Relaxed structures from a DFT study of the reaction 2 As (top layer) → As2(g) + a dimer vacancy (desorption of a group V dimer) at the two atoms of one dimer (bare As and bare As) on clean Si(001)-2×1

They can include metastable forms and reference structures, such as a clean host or a free molecule. Learned potentials proposed many of the starting structures, and made any amorphous part.

A slab (As2H32Si110), relaxed in r2SCAN+rVV10 with the first 64 atoms held:
144
Lattice="15.3748 0 0 0 15.3748 0 0 0 22.5" pbc="T T F"
H 1.922 0.789 6
H 5.766 0.789 6
H 9.609 0.789 6
H 13.453 0.789 6
H 1.922 3.055 6
H 5.766 3.055 6
H 9.609 3.055 6
H 13.453 3.055 6
H 1.922 4.633 6
H 5.766 4.633 6
H 9.609 4.633 6
H 13.453 4.633 6
H 1.922 6.899 6
H 5.766 6.899 6
H 9.609 6.899 6
H 13.453 6.899 6
H 1.922 8.476 6
H 5.766 8.476 6
H 9.609 8.476 6
H 13.453 8.476 6
H 1.922 10.742 6
H 5.766 10.742 6
H 9.609 10.742 6
H 13.453 10.742 6
H 1.922 12.32 6
H 5.766 12.32 6
H 9.609 12.32 6
H 13.453 12.32 6
H 1.922 14.586 6
H 5.766 14.586 6
H 9.609 14.586 6
H 13.453 14.586 6
Si 1.922 1.922 6.968
Si 5.766 1.922 6.968
Si 9.609 1.922 6.968
Si 13.453 1.922 6.968
Si 1.922 5.766 6.968
Si 5.766 5.766 6.968
Si 9.609 5.766 6.968
Si 13.453 5.766 6.968
Si 1.922 9.609 6.968
Si 5.766 9.609 6.968
Si 9.609 9.609 6.968
Si 13.453 9.609 6.968
Si 1.922 13.453 6.968
Si 5.766 13.453 6.968
Si 9.609 13.453 6.968
Si 13.453 13.453 6.968
Si 0 1.922 8.327
Si 3.844 1.922 8.327
Si 7.687 1.922 8.327
Si 11.531 1.922 8.327
Si 0 5.766 8.327
Si 3.844 5.766 8.327
Si 7.687 5.766 8.327
Si 11.531 5.766 8.327
Si 0 9.609 8.327
Si 3.844 9.609 8.327
Si 7.687 9.609 8.327
Si 11.531 9.609 8.327
Si 0 13.453 8.327
Si 3.844 13.453 8.327
Si 7.687 13.453 8.327
Si 11.531 13.453 8.327
Si 3.907 0 9.681
Si 7.672 0 9.685
Si 11.593 0 9.684
Si 15.355 0 9.688
Si 3.865 3.846 9.689
Si 7.63 3.845 9.688
Si 11.547 3.842 9.686
Si 15.31 3.844 9.685
Si 3.904 7.687 9.68
Si 7.655 7.687 9.671
Si 11.6 7.687 9.669
Si 15.363 7.687 9.683
Si 3.866 11.529 9.689
Si 7.63 11.53 9.688
Si 11.547 11.532 9.686
Si 15.31 11.531 9.685
Si 1.953 0 10.94
Si 9.639 0 10.945
Si 1.892 3.844 10.941
Si 1.954 7.687 10.944
Si 9.633 7.688 10.895
Si 1.892 11.53 10.94
Si 9.585 3.842 10.953
Si 9.586 11.533 10.953
Si 5.794 0 11.14
Si 13.476 0 11.148
Si 13.42 3.842 11.147
Si 5.785 7.688 11.138
Si 13.481 7.688 11.131
Si 13.42 11.533 11.147
Si 5.746 3.852 11.151
Si 5.746 11.523 11.151
Si 9.584 5.792 12.229
Si 9.584 9.584 12.229
Si 1.92 1.922 12.267
Si 9.609 1.918 12.278
Si 1.922 5.764 12.271
Si 1.922 9.61 12.271
Si 1.92 13.452 12.266
Si 9.609 13.456 12.277
Si 5.763 1.922 12.548
Si 13.455 5.776 12.547
Si 13.454 9.599 12.546
Si 5.763 13.453 12.549
Si 13.446 1.921 12.562
Si 5.778 5.78 12.562
Si 5.778 9.596 12.562
Si 13.445 13.454 12.563
Si 11.385 5.856 13.74
Si 11.385 9.521 13.74
Si 3.736 1.817 13.801
Si 11.416 1.812 13.822
Si 0.107 2.027 13.805
Si 7.786 2.027 13.806
Si 0.105 5.657 13.807
Si 7.842 5.765 13.772
Si 3.741 5.877 13.806
Si 3.741 9.5 13.805
Si 7.843 9.61 13.772
Si 0.105 9.715 13.807
Si 0.107 13.346 13.804
Si 7.787 13.347 13.805
Si 3.736 13.561 13.801
Si 11.415 13.564 13.822
Si 1.001 -0.001 14.536
Si 2.855 3.847 14.537
Si 10.51 3.84 14.54
Si 0.99 7.686 14.542
Si 2.855 11.529 14.537
Si 10.507 11.536 14.54
Si 8.668 0 14.561
Si 8.296 3.896 15.178
As 8.281 7.688 15.175
As 10.83 7.688 15.218
Si 8.294 11.479 15.18
Si 3.225 0.001 15.263
Si 10.891 0.001 15.279
Si 0.629 3.841 15.265
Si 3.213 7.688 15.265
Si 0.629 11.532 15.264

A slab (As2H32Si110), relaxed in r2SCAN+rVV10 with the first 64 atoms held:
144
Lattice="15.3748 0 0 0 15.3748 0 0 0 25" pbc="T T F"
H 1.922 0.789 6
H 5.766 0.789 6
H 9.609 0.789 6
H 13.453 0.789 6
H 1.922 3.055 6
H 5.766 3.055 6
H 9.609 3.055 6
H 13.453 3.055 6
H 1.922 4.633 6
H 5.766 4.633 6
H 9.609 4.633 6
H 13.453 4.633 6
H 1.922 6.899 6
H 5.766 6.899 6
H 9.609 6.899 6
H 13.453 6.899 6
H 1.922 8.476 6
H 5.766 8.476 6
H 9.609 8.476 6
H 13.453 8.476 6
H 1.922 10.742 6
H 5.766 10.742 6
H 9.609 10.742 6
H 13.453 10.742 6
H 1.922 12.32 6
H 5.766 12.32 6
H 9.609 12.32 6
H 13.453 12.32 6
H 1.922 14.586 6
H 5.766 14.586 6
H 9.609 14.586 6
H 13.453 14.586 6
Si 1.922 1.922 6.968
Si 5.766 1.922 6.968
Si 9.609 1.922 6.968
Si 13.453 1.922 6.968
Si 1.922 5.766 6.968
Si 5.766 5.766 6.968
Si 9.609 5.766 6.968
Si 13.453 5.766 6.968
Si 1.922 9.609 6.968
Si 5.766 9.609 6.968
Si 9.609 9.609 6.968
Si 13.453 9.609 6.968
Si 1.922 13.453 6.968
Si 5.766 13.453 6.968
Si 9.609 13.453 6.968
Si 13.453 13.453 6.968
Si 0 1.922 8.327
Si 3.844 1.922 8.327
Si 7.687 1.922 8.327
Si 11.531 1.922 8.327
Si 0 5.766 8.327
Si 3.844 5.766 8.327
Si 7.687 5.766 8.327
Si 11.531 5.766 8.327
Si 0 9.609 8.327
Si 3.844 9.609 8.327
Si 7.687 9.609 8.327
Si 11.531 9.609 8.327
Si 0 13.453 8.327
Si 3.844 13.453 8.327
Si 7.687 13.453 8.327
Si 11.531 13.453 8.327
Si 3.906 0 9.682
Si 7.672 0 9.685
Si 11.593 0 9.683
Si 15.355 0 9.688
Si 3.866 3.845 9.69
Si 7.63 3.844 9.688
Si 11.547 3.842 9.686
Si 15.31 3.845 9.684
Si 3.904 7.687 9.68
Si 7.655 7.687 9.671
Si 11.6 7.687 9.669
Si 15.363 7.687 9.683
Si 3.866 11.529 9.69
Si 7.63 11.531 9.688
Si 11.547 11.532 9.686
Si 15.31 11.53 9.684
Si 1.952 0 10.941
Si 9.639 0 10.943
Si 1.892 3.845 10.94
Si 1.954 7.688 10.944
Si 9.633 7.687 10.894
Si 1.892 11.53 10.94
Si 9.586 3.841 10.954
Si 9.586 11.534 10.954
Si 5.793 0 11.141
Si 13.477 0 11.147
Si 13.42 3.843 11.144
Si 5.785 7.688 11.139
Si 13.481 7.688 11.13
Si 13.42 11.533 11.144
Si 5.746 3.851 11.153
Si 5.746 11.524 11.153
Si 9.583 5.792 12.228
Si 9.583 9.583 12.229
Si 1.92 1.923 12.267
Si 9.609 1.916 12.278
Si 1.922 5.765 12.27
Si 1.922 9.611 12.27
Si 1.92 13.452 12.267
Si 9.609 13.458 12.277
Si 13.455 5.776 12.545
Si 13.454 9.599 12.545
Si 5.763 1.92 12.552
Si 13.445 1.923 12.559
Si 5.779 5.78 12.563
Si 5.779 9.596 12.563
Si 5.763 13.455 12.552
Si 13.445 13.452 12.559
Si 11.385 5.855 13.738
Si 11.385 9.52 13.738
Si 3.734 1.817 13.804
Si 11.418 1.811 13.819
Si 0.103 2.03 13.802
Si 7.789 2.023 13.808
Si 0.105 5.658 13.806
Si 7.843 5.765 13.773
Si 3.741 5.876 13.806
Si 3.741 9.501 13.806
Si 7.843 9.61 13.773
Si 0.105 9.716 13.806
Si 0.104 13.343 13.802
Si 7.789 13.35 13.808
Si 3.734 13.559 13.804
Si 11.418 13.564 13.819
Si 0.987 -0.001 14.533
Si 2.853 3.847 14.538
Si 10.511 3.839 14.536
Si 0.989 7.687 14.54
Si 2.853 11.529 14.539
Si 10.509 11.537 14.536
Si 8.682 0 14.564
Si 8.298 3.895 15.179
As 8.283 7.687 15.176
As 10.832 7.688 15.216
Si 8.297 11.48 15.181
Si 3.209 0.001 15.259
Si 10.908 0 15.285
Si 0.627 3.842 15.263
Si 3.211 7.689 15.263
Si 0.626 11.531 15.266

A slab (H32Si110), relaxed in r2SCAN+rVV10 with the first 64 atoms held:
142
Lattice="15.3748 0 0 0 15.3748 0 0 0 25" pbc="T T F"
H 1.922 0.789 6
H 5.766 0.789 6
H 9.609 0.789 6
H 13.453 0.789 6
H 1.922 3.055 6
H 5.766 3.055 6
H 9.609 3.055 6
H 13.453 3.055 6
H 1.922 4.633 6
H 5.766 4.633 6
H 9.609 4.633 6
H 13.453 4.633 6
H 1.922 6.899 6
H 5.766 6.899 6
H 9.609 6.899 6
H 13.453 6.899 6
H 1.922 8.476 6
H 5.766 8.476 6
H 9.609 8.476 6
H 13.453 8.476 6
H 1.922 10.742 6
H 5.766 10.742 6
H 9.609 10.742 6
H 13.453 10.742 6
H 1.922 12.32 6
H 5.766 12.32 6
H 9.609 12.32 6
H 13.453 12.32 6
H 1.922 14.586 6
H 5.766 14.586 6
H 9.609 14.586 6
H 13.453 14.586 6
Si 1.922 1.922 6.968
Si 5.766 1.922 6.968
Si 9.609 1.922 6.968
Si 13.453 1.922 6.968
Si 1.922 5.766 6.968
Si 5.766 5.766 6.968
Si 9.609 5.766 6.968
Si 13.453 5.766 6.968
Si 1.922 9.609 6.968
Si 5.766 9.609 6.968
Si 9.609 9.609 6.968
Si 13.453 9.609 6.968
Si 1.922 13.453 6.968
Si 5.766 13.453 6.968
Si 9.609 13.453 6.968
Si 13.453 13.453 6.968
Si 0 1.922 8.327
Si 3.844 1.922 8.327
Si 7.687 1.922 8.327
Si 11.531 1.922 8.327
Si 0 5.766 8.327
Si 3.844 5.766 8.327
Si 7.687 5.766 8.327
Si 11.531 5.766 8.327
Si 0 9.609 8.327
Si 3.844 9.609 8.327
Si 7.687 9.609 8.327
Si 11.531 9.609 8.327
Si 0 13.453 8.327
Si 3.844 13.453 8.327
Si 7.687 13.453 8.327
Si 11.531 13.453 8.327
Si 3.866 7.688 9.641
Si 7.635 7.689 9.638
Si 11.623 7.687 9.638
Si 3.913 -0.001 9.693
Si 7.686 0 9.707
Si 11.552 0 9.714
Si 15.336 0 9.702
Si 3.877 3.849 9.694
Si 15.314 3.848 9.682
Si 7.66 3.855 9.703
Si 11.534 3.855 9.697
Si 0.014 7.688 9.652
Si 3.874 11.526 9.693
Si 7.658 11.52 9.704
Si 11.531 11.519 9.7
Si 15.312 11.526 9.683
Si 9.632 7.694 10.796
Si 1.947 0 10.939
Si 1.897 3.843 10.936
Si 1.952 7.689 10.94
Si 1.895 11.532 10.937
Si 9.616 -0.001 11.043
Si 9.598 3.919 11.017
Si 9.594 11.465 11.022
Si 13.42 3.861 11.136
Si 5.729 7.689 11.051
Si 13.527 7.688 11.066
Si 13.418 11.51 11.138
Si 13.442 -0.001 11.175
Si 5.769 3.864 11.154
Si 5.765 11.513 11.152
Si 5.808 15.371 11.165
Si 1.923 1.923 12.265
Si 9.608 1.986 12.334
Si 1.922 5.764 12.261
Si 9.602 5.922 12.262
Si 9.609 9.461 12.268
Si 1.921 9.611 12.264
Si 9.604 13.397 12.344
Si 1.922 13.453 12.264
Si 5.756 5.838 12.509
Si 13.469 5.821 12.505
Si 5.754 9.542 12.507
Si 13.46 9.552 12.511
Si 5.77 1.943 12.565
Si 13.45 1.955 12.565
Si 5.775 13.426 12.572
Si 13.448 13.416 12.565
Si 7.756 6.343 13.706
Si 11.462 6.297 13.694
Si 11.463 9.038 13.711
Si 7.76 9.084 13.705
Si 3.736 1.818 13.802
Si 0.111 2.038 13.803
Si 7.785 2.072 13.841
Si 11.432 2.067 13.844
Si 0.102 5.668 13.786
Si 3.742 5.89 13.79
Si 3.742 9.485 13.792
Si 0.097 9.704 13.788
Si 0.11 13.334 13.803
Si 11.434 13.303 13.848
Si 3.735 13.553 13.801
Si 7.786 13.259 13.861
Si 2.865 3.857 14.525
Si 0.998 7.688 14.524
Si 2.862 11.516 14.529
Si 0.981 15.373 14.533
Si 10.715 4.229 14.648
Si 10.645 11.123 14.56
Si 8.461 4.246 14.693
Si 8.471 15.356 14.784
Si 10.735 15.371 14.81
Si 8.399 11.127 14.875
Si 0.638 3.859 15.25
Si 3.214 7.687 15.264
Si 0.634 11.514 15.251
Si 3.207 15.373 15.253
